Relaxed structures: P4/mmm TaRu(101) on Fd-3m PrPt2(110)

3 cells of TaRu(101) on 1 of PrPt2(110), with [1-1-1] along [1-10]; the film is strained by +4.3% and −1.3% in the plane and −1.9% along its normal. The learned potential PET-MAD placed the film on the substrate, for up to three pairs of terminations. DFT then relaxed up to 6 Å on each side of the interface, with the rest of the substrate held and the rest of the film rigid, and the same atoms of each slab alone.

The interface (10 Pr, 20 Pt, 18 Ru and 18 Ta atoms), relaxed in r2SCAN+rVV10:
66
Lattice="5.4933 0 0 0 7.7687 0 0 0 40.32" pbc="T T F"
Pr 0.001 6.046 7.442
Pr 2.743 3.681 7.454
Pt 1.376 0.973 7.971
Pt 4.125 0.968 7.973
Pt 0 3.207 8.623
Pt 2.749 6.508 8.622
Pt 1.382 4.851 10.286
Pt 4.127 4.862 10.285
Pr 2.752 2.006 10.426
Pr 0.007 7.701 10.428
Pt 0.002 2.937 11.709
Pt 2.749 6.772 11.713
Pt 1.373 0.971 13.102
Pt 4.12 0.971 13.102
Pr 2.747 3.884 13.102
Pr 0 5.827 13.102
Pt 0 2.913 14.475
Pt 2.747 6.798 14.475
Pr 2.754 1.907 15.848
Pt 1.389 4.849 15.838
Pr 0.037 0.001 15.885
Pt 4.139 4.859 15.87
Pt 0.026 2.838 17.14
Pt 2.772 6.846 17.174
Pr 2.903 3.676 18.616
Pt 1.35 0.961 18.651
Pr 5.318 6.104 18.741
Pt 4.096 1.036 19.532
Pt 0.223 3.383 19.714
Pt 2.46 6.438 19.776
Ta 1.662 4.657 21.603
Ta 5.396 1.957 21.714
Ru 4.394 4.698 21.834
Ta 3.611 7.315 21.778
Ru 2.584 2.095 21.886
Ru 0.778 7.245 21.952
Ru 0.789 3.36 23.943
Ta 3.542 3.364 23.931
Ta 1.739 0.765 24.001
Ru 4.475 0.772 23.999
Ru 2.651 5.928 23.968
Ta 5.398 5.925 23.973
Ru 2.672 2.064 26.076
Ru 4.501 4.623 26.079
Ru 0.838 7.217 26.083
Ta 5.438 2.031 26.298
Ta 1.779 4.611 26.289
Ta 3.61 7.196 26.304
Ta 2.177 0.456 28.473
Ru 4.924 0.456 28.473
Ru 1.262 3.046 28.473
Ta 4.008 3.046 28.473
Ta 0.346 5.635 28.473
Ru 3.093 5.635 28.473
Ta 0.378 1.732 30.726
Ru 3.13 1.725 30.688
Ta 2.209 4.322 30.726
Ru 4.961 4.314 30.688
Ru 1.299 6.904 30.688
Ta 4.04 6.911 30.726
Ru 4.964 0.428 32.739
Ru 1.302 3.017 32.739
Ru 3.133 5.607 32.739
Ta 2.214 0.446 32.934
Ta 4.045 3.035 32.934
Ta 0.383 5.625 32.934

The strained slab of P4/mmm TaRu(101) alone (18 Ru and 18 Ta atoms), relaxed in r2SCAN+rVV10:
36
Lattice="5.4933 0 0 0 7.7687 0 0 0 25.6" pbc="T T F"
Ta 5.394 2.102 7.199
Ta 1.732 4.692 7.199
Ta 3.563 7.282 7.199
Ru 2.644 2.103 7.424
Ru 4.476 4.693 7.424
Ru 0.813 7.283 7.424
Ta 1.728 0.809 9.407
Ta 3.558 3.399 9.407
Ta 5.389 5.989 9.407
Ru 4.468 0.811 9.497
Ru 0.806 3.4 9.498
Ru 2.637 5.99 9.496
Ru 2.653 2.099 11.668
Ta 5.401 2.096 11.711
Ta 1.739 4.686 11.711
Ru 4.484 4.689 11.667
Ru 0.82 7.279 11.667
Ta 3.57 7.275 11.711
Ta 1.772 0.78 13.898
Ru 4.519 0.78 13.898
Ru 0.856 3.369 13.898
Ta 3.603 3.369 13.898
Ru 2.688 5.959 13.898
Ta 5.434 5.959 13.898
Ru 2.725 2.048 16.113
Ru 4.556 4.638 16.113
Ru 0.893 7.228 16.113
Ta 5.466 2.056 16.151
Ta 1.804 4.646 16.151
Ta 3.635 7.235 16.151
Ru 4.559 0.752 18.163
Ru 0.897 3.341 18.163
Ru 2.728 5.931 18.163
Ta 1.809 0.769 18.358
Ta 3.64 3.359 18.358
Ta 5.471 5.949 18.358

The interface (10 Pr, 20 Pt, 18 Ru and 18 Ta atoms), relaxed in r2SCAN+rVV10:
66
Lattice="5.4933 0 0 0 7.7687 0 0 0 40.32" pbc="T T F"
Pt 2.754 7.176 7.165
Pr 2.748 2.242 7.829
Pr 0.003 7.57 7.992
Pt 1.358 4.801 8.521
Pt 4.139 4.802 8.521
Pt 0.003 2.58 9.249
Pt 2.747 6.768 9.757
Pt 1.369 0.973 10.977
Pt 4.127 0.972 10.975
Pr 2.747 3.751 11.008
Pr 5.492 5.841 11.074
Pt 0.001 2.917 12.354
Pt 2.749 6.839 12.451
Pr 0 0 13.78
Pr 2.747 1.942 13.78
Pt 1.373 4.856 13.78
Pt 4.12 4.856 13.78
Pt 2.759 6.83 15.087
Pt 0.016 2.958 15.202
Pt 1.389 0.977 16.515
Pt 4.142 0.981 16.495
Pr 2.762 3.893 16.52
Pr 0.034 5.789 16.584
Pt 2.781 6.73 17.721
Pt 0.01 2.809 18.092
Pr 2.748 2.112 19.235
Pr 5.407 7.699 19.291
Pt 1.356 4.837 19.435
Pt 4.114 4.839 19.416
Pt 2.62 7.072 20.299
Ta 0.021 3.247 21.146
Ta 3.742 5.596 21.988
Ru 4.472 0.72 22.136
Ta 1.66 0.788 22.085
Ru 2.664 3.234 22.165
Ru 0.831 5.763 22.203
Ta 3.632 1.985 24.179
Ta 1.744 4.526 24.196
Ta 5.425 7.127 24.179
Ru 0.807 1.962 24.312
Ru 4.511 4.562 24.31
Ru 2.698 7.151 24.287
Ta 1.774 0.671 26.447
Ru 2.684 3.231 26.424
Ru 0.88 5.858 26.442
Ru 4.514 0.664 26.451
Ta 5.434 3.264 26.467
Ta 3.615 5.841 26.457
Ru 0.883 1.979 28.655
Ta 3.63 1.979 28.655
Ta 1.799 4.569 28.655
Ru 4.545 4.569 28.655
Ru 2.714 7.158 28.655
Ta 5.461 7.158 28.655
Ta 1.831 0.703 30.907
Ru 4.582 0.711 30.87
Ta 0 3.293 30.907
Ru 2.751 3.3 30.87
Ru 0.92 5.89 30.87
Ta 3.662 5.882 30.907
Ru 0.924 2.007 32.92
Ru 4.586 4.597 32.92
Ru 2.755 7.187 32.92
Ta 3.667 1.99 33.115
Ta 1.836 4.579 33.115
Ta 0.005 7.169 33.115

The interface (10 Pr, 20 Pt, 18 Ru and 18 Ta atoms), relaxed in r2SCAN+rVV10:
66
Lattice="5.4933 0 0 0 7.7687 0 0 0 40.32" pbc="T T F"
Pt 5.489 2.725 7.351
Pt 2.747 7.011 7.363
Pr 2.741 2.186 7.844
Pr 5.491 7.541 7.851
Pt 1.373 4.861 8.644
Pt 4.117 4.858 8.645
Pt 0.003 2.881 9.96
Pt 2.746 6.825 9.971
Pr 2.745 3.793 11.213
Pr 5.489 5.918 11.213
Pt 1.374 0.972 11.301
Pt 4.124 0.971 11.3
Pt 0 2.913 12.664
Pt 2.747 6.798 12.664
Pr 0 0 14.038
Pr 2.747 1.942 14.038
Pt 1.373 4.856 14.038
Pt 4.12 4.856 14.038
Pt 5.492 2.906 15.386
Pt 2.747 6.803 15.387
Pt 1.372 0.971 16.72
Pt 4.119 0.97 16.715
Pr 2.752 3.916 16.765
Pr 5.489 5.794 16.763
Pt 5.481 2.857 18.18
Pt 2.753 6.854 18.182
Pr 2.744 2.039 19.37
Pr 5.488 7.67 19.371
Pt 1.374 4.853 19.473
Pt 4.12 4.856 19.629
Ta 0.272 3.524 21.435
Ta 2.466 6.193 21.433
Ru 1.37 0.972 21.998
Ta 4.115 0.977 21.969
Ru 3.161 3.558 22.007
Ru 5.06 6.163 22.01
Ta 2.214 2.288 24.024
Ru 1.361 4.86 24.006
Ta 4.115 4.855 23.968
Ta 0.526 7.427 24.023
Ru 5.011 2.284 24.126
Ru 3.225 7.428 24.132
Ru 3.197 3.574 26.235
Ru 5.037 6.145 26.24
Ru 1.38 0.96 26.274
Ta 4.126 0.972 26.277
Ta 0.463 3.572 26.253
Ta 2.289 6.126 26.251
Ta 2.321 2.243 28.465
Ru 5.068 2.243 28.465
Ru 1.406 4.832 28.465
Ta 4.152 4.832 28.465
Ta 0.49 7.422 28.465
Ru 3.237 7.422 28.465
Ru 1.443 0.922 30.68
Ta 4.184 0.929 30.717
Ta 0.522 3.519 30.717
Ru 3.274 3.512 30.68
Ta 2.353 6.109 30.717
Ru 5.105 6.101 30.68
Ru 5.108 2.215 32.73
Ru 1.446 4.804 32.73
Ru 3.277 7.394 32.73
Ta 2.358 2.232 32.925
Ta 4.189 4.822 32.925
Ta 0.527 7.412 32.925
